Relaxed structures from a DFT study of the gas-phase oxidative addition Ir(acac)(CO)2 + CH3CH2I → Ir(C2H5)(acac)I(CO)2; acac: acetylacetonate

They can include metastable forms and fragments. Learned potentials proposed many of the starting structures.

A free molecule (9 C, 12 H, 1 I, 1 Ir and 4 O atoms, singlet), relaxed in ωB97X-D3(BJ):
27
pbc="F F F"
Ir -0.283 -0.353 -1.268
C -0.958 -1.751 0.148
H -0.066 -2.028 0.733
H -1.628 -1.189 0.817
C -1.658 -3.003 -0.372
H -1.968 -3.657 0.46
H -1.004 -3.603 -1.026
H -2.568 -2.762 -0.947
C 3.215 0.502 1.103
H 3.418 1.189 1.934
H 3.437 -0.531 1.407
H 3.878 0.749 0.258
C 1.792 0.589 0.621
O 1.475 -0.314 -0.224
C 0.955 1.605 1.102
H 1.387 2.303 1.819
C -0.395 1.791 0.77
C -1.173 2.913 1.403
H -2.126 2.525 1.79
H -0.615 3.407 2.208
H -1.409 3.65 0.619
O -1.074 1.088 -0.05
C -1.901 -0.348 -2.223
O -2.886 -0.316 -2.786
C 0.481 -1.655 -2.386
O 0.973 -2.432 -3.052
I 0.701 1.63 -2.858
